Relaxed crystal structures

Zn2InCl5 (Fd-3m), relaxed in r2SCAN+rVV10:
{"group": "Fd-3m", "origin": 2, "cell": {"a": 15.136}, "sites": [["In", "16d", 0.5, 0.5, 0.5], ["Zn", "32e", 0.2112, 0.2112, 0.2112], ["Cl", "32e", 0.295, 0.295, 0.295], ["Cl", "48f", 0.3005, 0.125, 0.125]]}

TlZn2Cl5 (Fd-3m), relaxed in r2SCAN+rVV10:
{"group": "Fd-3m", "origin": 2, "cell": {"a": 15.169}, "sites": [["Tl", "16d", 0.5, 0.5, 0.5], ["Zn", "32e", 0.211, 0.211, 0.211], ["Cl", "32e", 0.2946, 0.2946, 0.2946], ["Cl", "48f", 0.3001, 0.125, 0.125]]}

Zn7GeF16 (Pm), relaxed in r2SCAN+rVV10:
{"group": "Pm", "cell": {"a": 6.664, "b": 6.363, "c": 6.688, "beta": 91.92}, "sites": [["Zn", "1a", 0, 0, 0], ["Zn", "1a", 0.4974, 0, 0.4962], ["Zn", "1b", 0.4977, 0.5, 0.4962], ["Zn", "2c", 0.5139, 0.2468, 0.9947], ["Zn", "2c", 0.9943, 0.2455, 0.5047], ["Ge", "1b", 0.0371, 0.5, 0.0072], ["F", "1a", 0.5204, 0, 0.7968], ["F", "1a", 0.5238, 0, 0.1959], ["F", "1a", 0.9931, 0, 0.3021], ["F", "1a", 0.994, 0, 0.6927], ["F", "1b", 0.0098, 0.5, 0.708], ["F", "1b", 0.4967, 0.5, 0.8013], ["F", "1b", 0.5002, 0.5, 0.1904], ["F", "1b", 0.9654, 0.5, 0.3376], ["F", "2c", 0.2192, 0.2136, 0.9805], ["F", "2c", 0.2989, 0.2497, 0.4904], ["F", "2c", 0.6901, 0.2509, 0.5075], ["F", "2c", 0.8129, 0.2499, 0.9906]]}

Mg3Zn12GeF32 (Cmmm), relaxed in r2SCAN+rVV10:
{"group": "Cmmm", "cell": {"a": 13.272, "b": 13.3, "c": 6.261}, "sites": [["Mg", "2a", 0, 0, 0], ["Mg", "4f", 0.25, 0.25, 0.5], ["Zn", "2c", 0.5, 0, 0.5], ["Zn", "2d", 0, 0, 0.5], ["Zn", "4e", 0.25, 0.25, 0], ["Zn", "8n", 0, 0.2456, 0.2518], ["Zn", "8o", 0.2455, 0, 0.2534], ["Ge", "2b", 0.5, 0, 0], ["F", "4i", 0, 0.1471, 0], ["F", "4i", 0, 0.3386, 0], ["F", "4j", 0, 0.149, 0.5], ["F", "4j", 0, 0.346, 0.5], ["F", "8o", 0.0958, 0, 0.2435], ["F", "8o", 0.3951, 0, 0.2704], ["F", "8p", 0.2496, 0.4016, 0], ["F", "8q", 0.2431, 0.101, 0.5], ["F", "16r", 0.1528, 0.25, 0.2556]]}

Mg3Zn12GeF32 (C2), relaxed in r2SCAN+rVV10:
{"group": "I2", "cell": {"a": 9.346, "b": 11.281, "c": 10.284, "beta": 89.54}, "sites": [["Ge", "2a", 0, 0.0878, 0], ["Mg", "2a", 0, 0.576, 0], ["Mg", "2b", 0.5, 0.0778, 0], ["Mg", "2b", 0.5, 0.5825, 0], ["Zn", "4c", 0.0007, 0.4161, 0.2491], ["Zn", "4c", 0.5028, 0.4205, 0.2456], ["Zn", "4c", 0.2554, 0.332, 0.0035], ["Zn", "4c", 0.2518, 0.8301, -0.0028], ["Zn", "4c", 0.2597, 0.1683, 0.2586], ["Zn", "4c", 0.7443, 0.17, 0.2512], ["F", "4c", 0.1456, 0.206, 0.102], ["F", "4c", 0.6335, 0.1908, 0.0815], ["F", "4c", 0.1303, 0.6919, 0.0782], ["F", "4c", 0.1322, 0.1931, 0.5853], ["F", "4c", 0.1278, 0.0483, 0.8244], ["F", "4c", 0.6127, 0.0561, 0.8367], ["F", "4c", 0.1116, 0.5556, 0.8376], ["F", "4c", 0.1138, 0.0591, 0.3381], ["F", "4c", 0.3755, 0.3054, 0.167], ["F", "4c", 0.865, 0.3043, 0.1617], ["F", "4c", 0.3638, 0.8076, 0.1615], ["F", "4c", 0.3656, 0.3062, 0.6658], ["F", "4c", 0.8833, 0.9416, 0.9123], ["F", "4c", 0.3866, 0.9455, 0.916], ["F", "4c", 0.8836, 0.4473, 0.9163], ["F", "4c", 0.885, 0.9481, 0.4219]]}

CaMg2Zn12GeF32 (C2), relaxed in r2SCAN+rVV10:
{"group": "I2", "cell": {"a": 9.46, "b": 11.327, "c": 10.374, "beta": 88.87}, "sites": [["Ge", "2a", 0, 0.0814, 0], ["Ca", "2a", 0, 0.5887, 0], ["Mg", "2b", 0.5, 0.0817, 0], ["Mg", "2b", 0.5, 0.5803, 0], ["Zn", "4c", -0.0021, 0.4165, 0.2524], ["Zn", "4c", 0.5034, 0.4143, 0.2463], ["Zn", "4c", 0.2565, 0.3315, 0.003], ["Zn", "4c", 0.2598, 0.8317, 0.0012], ["Zn", "4c", 0.249, 0.167, 0.2505], ["Zn", "4c", 0.751, 0.1708, 0.2485], ["F", "4c", 0.1448, 0.2038, 0.0955], ["F", "4c", 0.634, 0.1918, 0.0829], ["F", "4c", 0.1465, 0.7048, 0.0939], ["F", "4c", 0.1334, 0.1905, 0.584], ["F", "4c", 0.1236, 0.0447, 0.8236], ["F", "4c", 0.612, 0.0582, 0.8371], ["F", "4c", 0.1229, 0.5491, 0.8217], ["F", "4c", 0.1109, 0.0571, 0.3369], ["F", "4c", 0.3735, 0.3057, 0.1646], ["F", "4c", 0.863, 0.3048, 0.1624], ["F", "4c", 0.3743, 0.8064, 0.1627], ["F", "4c", 0.3668, 0.3007, 0.6589], ["F", "4c", 0.882, 0.9411, 0.9114], ["F", "4c", 0.3873, 0.9472, 0.9207], ["F", "4c", 0.8788, 0.4413, 0.908], ["F", "4c", 0.8866, 0.946, 0.4212]]}

LiMgZn12AlGeF32 (P1), relaxed in r2SCAN+rVV10:
{"group": "P1", "cell": {"a": 8.97, "b": 8.957, "c": 8.865, "alpha": 78.57, "beta": 109.72, "gamma": 62.24}, "sites": [["Ge", "1a", 0.0173, 0.081, 0.907], ["Mg", "1a", 0.0024, 0.5723, 0.4258], ["Zn", "1a", 0.4967, 0.5811, 0.9184], ["Li", "1a", 0.4919, 0.0932, 0.4007], ["Zn", "1a", 0.2493, 0.4168, 0.8339], ["Zn", "1a", 0.7489, 0.417, 0.3331], ["Al", "1a", 0.7419, 0.9262, 0.8127], ["Zn", "1a", 0.2599, 0.9236, 0.3347], ["Zn", "1a", 0.2594, 0.0786, 0.6654], ["Zn", "1a", 0.7375, 0.5937, 0.6623], ["Zn", "1a", 0.2439, 0.5793, 0.1687], ["Zn", "1a", 0.7531, 0.0791, 0.1699], ["Zn", "1a", 0.525, 0.9084, 0.0987], ["Zn", "1a", 0.4909, 0.4197, 0.577], ["Zn", "1a", 0.9943, 0.4261, 0.0785], ["Zn", "1a", -0.006, 0.9203, 0.5695], ["F", "1a", 0.2547, 0.0666, 0.8956], ["F", "1a", 0.764, 0.3464, 0.7135], ["F", "1a", 0.7159, 0.5609, 0.893], ["F", "1a", 0.2743, 0.834, 0.7249], ["F", "1a", 0.2117, 0.5571, 0.3891], ["F", "1a", 0.7989, 0.8176, 0.2299], ["F", "1a", 0.7182, 0.061, 0.3861], ["F", "1a", 0.2655, 0.3414, 0.2082], ["F", "1a", 0.9273, 0.9101, 0.764], ["F", "1a", 0.0438, 0.1745, 0.0973], ["F", "1a", 0.4507, 0.437, 0.7811], ["F", "1a", 0.5497, 0.6733, 0.1094], ["F", "1a", 0.9471, 0.445, 0.2789], ["F", "1a", 0.0519, 0.6675, 0.6053], ["F", "1a", 0.4549, 0.9388, 0.2819], ["F", "1a", 0.5645, 0.157, 0.6274], ["F", "1a", 0.5582, 0.934, 0.858], ["F", "1a", 0.4603, 0.6754, 0.5332], ["F", "1a", 0.0244, 0.442, 0.853], ["F", "1a", 0.9686, 0.1721, 0.5393], ["F", "1a", 0.5292, 0.4393, 0.3602], ["F", "1a", 0.4778, 0.1704, 0.0281], ["F", "1a", 0.0338, 0.9461, 0.3527], ["F", "1a", 0.9373, 0.6987, 0.0022], ["F", "1a", 0.79, 0.0387, 0.9575], ["F", "1a", 0.2083, 0.8192, 0.1512], ["F", "1a", 0.2955, 0.5635, 0.9697], ["F", "1a", 0.7053, 0.3271, 0.1396], ["F", "1a", 0.8003, 0.5629, 0.4705], ["F", "1a", 0.202, 0.3294, 0.6369], ["F", "1a", 0.2928, 0.072, 0.464], ["F", "1a", 0.6907, 0.8331, 0.655]]}
